Relaxed surfaces of Ti2ON2 (P1)

Miller indices refer to the conventional cell with roughly a = 8.2 Å, b = 8.2 Å, c = 8.2 Å, alpha = 109.5°, beta = 109.4°, gamma = 109.3°. A slab's termination, or an adsorbate's site, needn't be the most stable one. Unless it was free, the lattice is the bulk crystal's, which may come from another functional.

A (11-3) slab with H added as an adsorbate (1 H, 48 N, 24 O and 48 Ti atoms, net moment 0.8 μB), relaxed in RPBE with the first 68 atoms held:
121
Lattice="13.4548 0 0 -6.6936 11.7162 0 0 0 22.2266" pbc="T T F"
N 2.971 1.868 6.128
N -0.245 1.795 6.183
N 1.294 4.641 6.159
N -2.022 4.526 6.437
N 4.533 4.877 6.434
N -5.164 10.672 6.43
N 8.244 4.784 6.515
N 6.346 7.485 6.504
N -3.788 7.779 6.541
N 9.9 2.026 6.615
N -2.234 10.542 6.622
O 3.178 7.432 6.687
Ti 1.38 2.796 6.782
Ti 6.385 5.523 6.902
Ti 9.906 5.772 6.868
Ti 7.885 8.786 6.903
Ti 0.089 0.112 7.083
Ti 3.082 0.098 7.085
Ti 11.65 2.644 7.115
Ti 4.268 2.961 7.081
Ti -0.316 5.215 7.092
Ti 8.259 2.836 7.164
Ti 2.856 5.477 7.163
Ti 4.834 8.511 7.212
Ti -2.188 8.676 7.15
O -0.024 9.209 7.274
N 3.124 9.936 7.448
Ti 9.683 0.196 7.46
N 7.752 0.777 7.454
Ti 1.696 8.493 7.47
Ti -0.688 11.517 7.475
O 6.246 3.435 7.779
O -1.611 6.724 7.773
N 6.197 9.896 7.757
N 4.795 1.183 7.92
O 0.995 6.574 7.924
O 11.736 0.552 7.964
O 1.308 1.011 8.216
N 2.868 3.626 8.185
O -0.154 3.702 8.202
N 9.607 5.721 8.861
N 6.498 5.81 8.864
N 8.146 8.464 8.87
N 8.397 2.907 9.099
N 4.713 8.29 9.12
N -2.26 8.866 9.111
N 11.122 2.76 9.32
N 3.224 5.987 9.309
O -3.551 11.298 9.298
N 9.624 0.071 9.398
N 1.622 8.664 9.382
N -0.417 11.297 9.376
Ti 7.814 0.986 9.606
Ti 6.746 3.895 9.601
Ti 6.411 9.3 9.553
Ti 3.293 9.755 9.576
Ti -2.352 6.794 9.651
Ti -0.302 9.309 9.682
Ti 8.131 6.738 9.77
Ti 4.779 0.855 9.909
Ti 11.346 0.887 9.889
Ti 1.467 6.621 9.89
Ti 2.992 4.077 10.101
Ti 9.824 4.088 10.05
Ti 5.017 6.522 10.062
Ti -3.892 9.349 10.086
Ti 1.661 0.726 10.159
Ti -0.629 3.664 10.165
O -0.121 1.588 10.366
N 3.057 2.062 10.397
N 6.218 2.094 10.441
N 1.107 4.643 10.401
O -0.482 7.345 10.449
O 5.109 10.577 10.431
N -1.9 5.097 10.643
O -5.723 10.462 10.642
O 5.015 4.456 10.672
O 7.999 4.927 10.937
N -3.799 7.494 10.899
O 6.599 7.633 10.925
N -0.236 9.646 11.588
N 2.922 9.717 11.607
N 8.106 0.732 11.717
N 4.627 0.475 11.929
N 11.189 1.04 11.884
N 1.722 6.795 11.869
O 9.837 3.498 11.994
N -3.546 9.926 12.023
N 4.449 6.597 12.065
N 1.683 0.9 12.335
Ti -0.318 1.472 12.279
Ti 3.251 1.96 12.281
Ti 1.098 4.879 12.317
Ti 6.202 1.39 12.391
N -0.5 3.412 12.36
Ti 0.114 7.678 12.432
N 2.909 4.052 12.482
Ti 4.791 4.749 12.509
Ti -5.42 10.418 12.522
Ti -1.927 4.91 12.574
Ti 4.486 10.744 12.562
Ti 9.493 1.477 12.73
Ti 3.126 8.162 12.654
Ti -1.593 10.266 12.701
Ti 6.152 7.545 12.818
Ti -3.716 8.039 12.792
Ti 8.454 4.745 12.86
Ti 1.463 10.639 12.853
O 5.294 2.843 13.108
N -0.498 6.006 13.107
O 6.34 11.311 13.119
N 9.797 5.882 13.247
N 7.914 8.617 13.214
O 6.608 5.585 13.295
N 4.848 8.858 13.326
O -1.948 8.586 13.51
O 1.479 8.743 13.595
O -0.231 11.388 13.621
N 2.977 11.502 13.66
O 8.414 2.904 13.916
H 7.937 2.757 14.748

A (011) slab (48 N, 24 O and 48 Ti atoms), relaxed in r2SCAN with the first 46 atoms held:
120
Lattice="8.1052 0 0 0.026 13.2968 0 0 0 27.0223" pbc="T T F"
Ti 5.926 6.354 11.325
N 3.999 9.852 11.294
N 7.853 3.48 11.447
N 8 6.543 11.414
N 3.583 13.116 11.397
O 4.983 1.975 11.984
Ti 2.834 11.399 11.959
N 5.156 4.627 12.128
Ti 3.131 8.289 12.121
N 0.89 11.92 12.116
N 1.019 1.331 12.225
Ti 2.976 1.618 12.204
Ti 3.284 5.234 12.258
N 2.447 3.459 12.787
O 6.232 10.044 12.829
N 6.258 13.148 12.811
O 2.028 6.773 12.948
Ti 0.131 10.317 12.948
O 1.997 9.773 13.045
Ti 0.577 3.009 13.17
N 6.193 6.775 13.308
Ti 0.034 6.636 13.407
Ti 0.12 13.217 13.389
N 3.74 11.654 13.692
O 7.713 4.716 13.798
Ti 5.477 1.319 13.919
N 3.997 8.251 13.868
N 3.478 1.389 14.048
Ti 5.637 5.03 14.005
O 7.972 8.551 13.972
Ti 5.715 11.694 14.062
O 7.408 1.722 14.209
Ti 5.897 8.571 14.239
N 3.728 5.25 14.253
N 7.743 11.516 14.357
Ti 3.152 3.308 14.624
Ti 3.323 10.021 14.698
O 5.258 3.139 14.781
Ti 2.801 6.89 14.857
N 1.267 0.168 15.039
N 1.29 3.2 15.138
N 0.873 6.464 15.242
Ti 3.243 12.999 15.17
N 5.17 10.125 15.292
N 5.316 13.188 15.258
Ti 0.125 4.748 15.803
N 6.024 3.268 7.237
N 6.616 0.2 7.377
N 5.847 6.586 7.407
Ti 0.179 12.893 7.501
Ti 5.394 4.908 8.046
Ti 5.719 1.853 8.197
Ti 5.411 8.104 8.233
N 7.798 11.273 8.213
N 3.428 5.177 8.254
N 3.546 8.11 8.434
Ti 5.895 11.932 8.512
O 4.33 0.095 8.685
N 5.057 10.243 8.791
O 0.875 3.396 9.013
N 0.796 6.596 8.983
N 0.834 0.124 9.208
Ti 2.788 3.756 9.279
O 4.596 3.049 9.414
Ti 2.739 6.588 9.366
Ti 3.287 9.666 9.472
Ti 2.788 0.042 9.663
N 6.384 5.044 9.813
O 2.288 11.314 9.814
N 6.665 1.575 10.003
Ti 0.27 5.06 10.013
N 6.248 8.128 10.035
Ti 0.245 11.656 10.034
O 2.527 1.853 10.162
Ti 0.145 7.887 10.179
Ti 0.433 2.007 10.343
N 6.403 11.979 10.321
O 1.962 8.468 10.493
N 2.269 4.947 10.589
Ti 5.904 9.917 10.692
Ti 5.972 3.434 10.814
O 7.931 9.874 10.923
Ti 5.572 0.339 11.087
N 4.031 6.869 11.2
O 2.193 8.698 15.669
Ti 0.381 1.756 15.888
N 6.28 5.288 15.936
N 6.479 8.016 16.036
N 2.422 11.278 16.015
Ti 0.361 8.192 16.122
Ti 0.55 11.886 16.072
O 3.591 3.376 16.637
N 3.529 6.521 16.674
O 7.323 2.992 16.802
Ti 5.585 3.719 16.864
O 7.439 0.01 17.016
Ti 5.907 9.608 16.979
N 7.807 10.238 16.966
N 3.457 0.132 17.091
Ti 5.364 6.535 17.185
Ti 5.369 13.277 17.194
N 1.092 4.751 17.515
N 1.429 1.669 17.557
Ti 3.024 11.63 17.791
Ti 3.343 2.084 17.923
O 5.089 11.52 17.867
O 5.239 1.712 17.957
Ti 2.937 7.892 18.034
N 0.855 8.116 17.965
O 4.961 8.377 18.045
N 5.141 4.951 18.191
Ti 3.026 5.091 18.197
Ti 0.379 0.437 18.534
O 2.701 9.836 18.498
Ti 0.819 9.863 18.469
N 1.324 12.04 18.523
Ti 0.851 3.229 18.634
N 2.632 3.287 19.178
N 2.856 6.592 19.22
O 7.995 1.763 19.607

A (01-2) slab (48 N, 24 O and 48 Ti atoms), relaxed in r2SCAN with the first 47 atoms held:
120
Lattice="8.1052 0 0 -0.0298 13.3069 0 0 0 26.1325" pbc="T T F"
Ti 2.773 3.388 10.989
O 4.971 7.287 11.1
Ti 3.101 0.298 11.191
N 0.806 3.922 11.217
N 5.11 9.941 11.201
N 0.986 6.626 11.335
Ti 2.894 6.951 11.269
Ti 3.263 10.507 11.407
N 6.158 2.083 11.933
Ti 0.051 2.23 11.937
N 6.236 5.164 11.895
N 2.413 8.779 11.856
O 1.938 12.064 12.017
O 1.982 1.778 12.141
Ti 0.541 8.364 12.317
O 6.172 12.116 12.359
Ti 0.058 5.284 12.455
Ti 0.071 11.877 12.537
N 3.699 3.693 12.792
N 7.683 10.057 12.873
N 3.969 0.235 12.959
Ti 5.397 6.668 12.959
O 7.938 0.575 13.084
Ti 5.656 3.568 13.052
N 3.45 6.684 13.128
Ti 5.656 10.224 13.174
Ti 5.831 0.627 13.309
O 7.391 6.998 13.307
N 3.681 10.565 13.325
O 7.662 3.58 13.471
Ti 3.256 2.036 13.775
Ti 3.183 8.613 13.753
N 5.257 8.442 13.873
Ti 2.775 12.193 13.968
N 1.254 5.463 14.129
Ti 3.155 4.982 14.221
N 1.233 8.494 14.222
O 5.229 5.223 14.337
N 0.83 11.798 14.341
N 5.126 2.144 14.357
Ti 0.06 10.048 14.83
O 2.287 0.64 14.941
N 2.427 3.294 15.042
Ti 0.388 6.959 15.033
Ti 0.211 0.304 15.11
N 6.199 10.583 15.059
N 6.378 13.287 15.177
N 3.024 10.472 7.189
N 7.565 3.531 7.265
Ti 5.423 0.372 7.425
O 4.502 5.497 7.549
N 3.68 13.296 7.526
Ti 5.568 7.049 7.559
Ti 5.851 3.818 7.659
N 5.027 2.142 7.798
N 0.739 8.676 8.006
N 0.627 11.953 8.006
O 4.601 8.352 8.178
Ti 2.646 9.075 8.228
Ti 2.6 11.835 8.322
Ti 3.2 1.67 8.599
Ti 2.755 5.235 8.682
O 0.878 5.465 8.702
N 2.284 3.344 8.764
N 6.297 10.363 8.916
Ti 0.222 3.62 8.98
N 6.584 6.777 8.965
Ti 0.081 10.25 8.974
N 6.204 0.066 9.102
O 2.555 7.216 9.233
Ti 0.07 13.166 9.287
Ti 0.498 7.314 9.361
O 1.963 0.396 9.499
N 6.282 3.896 9.467
O 2.188 10.295 9.608
Ti 6.019 1.936 9.933
Ti 5.933 8.791 9.916
N 7.94 1.833 9.998
N 3.938 1.869 10.316
Ti 5.528 5.534 10.265
Ti 5.768 11.625 10.346
N 3.958 12.148 10.292
N 3.586 5.095 10.363
N 7.768 8.748 10.433
O 7.904 11.81 10.505
Ti 0.533 3.912 15.265
N 7.872 2.177 15.703
N 3.417 8.755 15.705
N 3.407 11.774 15.771
O 7.323 5.416 15.904
Ti 5.481 8.932 15.857
O 7.332 8.325 15.952
Ti 5.878 1.587 16.194
O 3.474 5.418 16.187
Ti 5.443 5.309 16.484
Ti 5.549 11.867 16.536
N 1.328 6.873 16.668
N 0.909 10.231 16.742
N 0.757 0.062 16.93
Ti 2.893 3.447 16.885
N 4.916 3.358 16.904
O 5.16 7.119 16.904
Ti 3.219 7.391 16.93
Ti 2.764 13.289 16.904
O 4.735 0.386 17.055
Ti 2.95 10.296 17.123
N 1.048 4.051 17.255
O 4.898 10.107 17.265
Ti 0.507 2.002 17.479
N 2.504 1.858 17.705
Ti 8.07 5.606 17.736
Ti 0.72 8.376 17.657
Ti 0.416 11.723 17.807
N 6.738 11.823 17.906
N 6.88 1.973 18.245
N 2.525 8.613 18.185
O 2.461 11.88 18.212
N 6.335 5.001 18.268
Ti 5.717 3.293 18.558
O 8.037 7.145 18.781

A (011) slab (80 N, 40 O and 80 Ti atoms), relaxed in r2SCAN with the first 80 atoms held:
200
Lattice="8.1052 0 0 0.026 13.2968 0 0 0 34.7109" pbc="T T F"
N 3.74 11.654 13.692
O 7.713 4.716 13.798
Ti 5.477 1.319 13.919
N 3.997 8.251 13.868
N 3.478 1.389 14.048
Ti 5.637 5.03 14.005
O 7.972 8.551 13.972
Ti 5.715 11.694 14.062
O 7.408 1.722 14.209
Ti 5.897 8.571 14.239
N 3.728 5.25 14.253
N 7.743 11.516 14.357
Ti 3.152 3.308 14.624
Ti 3.323 10.021 14.698
O 5.258 3.139 14.781
Ti 2.801 6.89 14.857
N 1.267 0.168 15.039
N 1.29 3.2 15.138
N 0.873 6.464 15.242
Ti 3.243 12.999 15.17
N 5.17 10.125 15.292
N 5.316 13.188 15.258
Ti 0.125 4.748 15.803
O 2.3 8.62 15.828
Ti 0.422 1.637 15.965
N 6.286 5.268 15.96
Ti 0.293 8.263 16.048
N 2.473 11.272 15.972
N 6.441 7.976 16.069
Ti 0.601 11.879 16.102
N 7.869 10.104 16.631
O 3.523 3.392 16.673
N 3.549 6.496 16.656
O 7.425 0.121 16.792
Ti 5.527 3.666 16.792
O 7.393 3.121 16.889
Ti 5.999 9.654 17.014
N 3.483 0.123 17.153
Ti 5.516 6.565 17.233
Ti 5.457 13.281 17.251
N 1.031 5.003 17.536
O 5.03 11.361 17.643
N 1.288 1.6 17.713
O 5.263 1.899 17.816
Ti 2.794 7.964 17.763
Ti 2.954 11.675 17.849
Ti 3.006 5.042 17.906
N 0.795 8.034 17.893
Ti 3.188 1.919 18.084
O 4.725 8.367 18.053
N 1.045 11.895 18.098
N 5.033 4.865 18.202
Ti 0.614 3.369 18.543
Ti 0.468 9.953 18.469
O 2.575 9.784 18.625
Ti 0.091 0.238 18.702
N 6.689 6.813 18.883
Ti 0.534 6.347 19.014
N 6.712 9.845 18.982
N 2.46 3.473 19.136
N 2.607 6.536 19.102
N 6.295 13.109 19.086
Ti 5.547 11.393 19.648
O 7.696 1.968 19.672
N 7.869 4.62 19.816
Ti 5.844 8.282 19.809
N 3.603 11.913 19.805
N 3.732 1.324 19.913
Ti 5.689 1.612 19.892
Ti 5.997 5.227 19.946
N 5.16 3.453 20.475
O 0.84 10.037 20.518
N 0.866 13.141 20.5
O 4.741 6.766 20.636
Ti 2.844 10.311 20.636
O 4.71 9.766 20.733
Ti 3.29 3.002 20.858
N 0.8 6.768 20.997
Ti 2.747 6.63 21.096
Ti 2.833 13.21 21.077
N 5.964 3.24 7.219
N 6.623 0.207 7.36
N 5.827 6.555 7.381
Ti 0.187 12.901 7.48
Ti 5.364 4.883 8.021
Ti 5.685 1.815 8.184
N 3.396 5.147 8.233
Ti 5.407 8.078 8.211
N 7.8 11.277 8.168
N 3.544 8.083 8.429
Ti 5.904 11.925 8.474
O 4.295 0.095 8.587
N 5.069 10.222 8.74
O 0.856 3.378 8.997
N 0.766 6.584 8.987
N 0.828 0.12 9.199
Ti 2.771 3.733 9.275
Ti 2.713 6.574 9.328
O 4.574 3.037 9.429
Ti 3.31 9.674 9.444
Ti 2.811 0.005 9.638
O 2.284 11.29 9.735
N 6.363 5.029 9.793
N 6.644 1.567 9.982
Ti 0.248 5.032 10.004
N 6.253 8.095 10.013
Ti 0.261 11.649 9.998
O 2.515 1.831 10.155
Ti 0.135 7.863 10.2
Ti 0.418 1.971 10.298
N 6.409 11.968 10.279
O 1.958 8.442 10.503
N 2.251 4.937 10.58
Ti 5.917 9.918 10.657
Ti 5.942 3.401 10.804
O 7.941 9.858 10.887
Ti 5.575 0.31 11.113
N 4.013 6.847 11.162
N 4.042 9.837 11.233
Ti 5.898 6.328 11.252
N 3.651 13.061 11.328
N 7.837 3.456 11.413
N 7.965 6.491 11.44
O 4.998 1.968 12.044
Ti 2.838 11.358 11.996
N 0.934 11.932 12.047
N 5.152 4.629 12.109
Ti 3.124 8.217 12.09
N 1.011 1.308 12.211
Ti 2.933 1.651 12.2
Ti 3.266 5.267 12.229
N 2.446 3.446 12.758
O 6.226 10.055 12.766
N 6.299 13.136 12.79
O 2.033 6.769 12.927
Ti 0.122 10.329 12.912
Ti 0.542 3.017 13.119
O 2.007 9.8 13.058
N 6.167 6.78 13.325
Ti 8.103 6.627 13.395
Ti 0.17 13.236 13.374
N 6.425 11.653 21.409
O 2.346 4.723 21.468
Ti 0.053 1.355 21.591
N 6.718 8.252 21.573
O 2.589 8.546 21.649
N 6.181 1.357 21.743
Ti 0.318 5.006 21.733
Ti 0.267 11.677 21.721
O 2.027 1.732 21.88
Ti 0.555 8.538 21.949
N 6.45 5.246 21.968
N 2.346 11.46 22.113
Ti 5.925 3.367 22.302
O 7.998 3.125 22.36
Ti 5.981 9.929 22.389
Ti 5.483 6.88 22.616
N 3.907 0.149 22.74
N 4.051 3.209 22.855
Ti 5.902 13.013 22.861
N 3.595 6.465 23.025
N 7.843 10.136 23.027
N 8.057 13.182 22.959
O 4.91 8.674 23.404
Ti 3.109 1.771 23.569
N 0.904 5.272 23.661
N 1.09 8.003 23.741
N 5.094 11.268 23.721
Ti 2.95 4.731 23.759
Ti 3.228 11.858 23.764
Ti 3.052 8.182 23.88
O 6.358 3.384 24.322
N 6.244 6.491 24.417
O 1.967 3.011 24.514
Ti 0.215 3.725 24.612
Ti 0.482 9.646 24.691
N 2.404 10.214 24.716
N 6.166 0.117 24.794
Ti 8.096 13.246 24.849
O 2.071 13.274 24.765
Ti 8.091 6.543 24.889
N 4.151 1.66 25.277
N 3.83 4.759 25.378
O 7.795 11.478 25.541
Ti 5.728 11.618 25.479
O 7.983 1.71 25.597
Ti 6.092 2.049 25.581
N 3.578 8.095 25.706
O 7.664 8.373 25.739
Ti 5.655 7.878 25.77
N 7.899 4.957 25.934
Ti 5.818 5.081 25.984
Ti 3.115 0.4 26.25
O 5.416 9.82 26.196
Ti 3.532 9.861 26.199
N 4.054 12.022 26.29
Ti 3.651 3.15 26.447
N 5.438 3.224 26.906
N 5.629 6.583 26.978
O 2.687 1.733 27.374
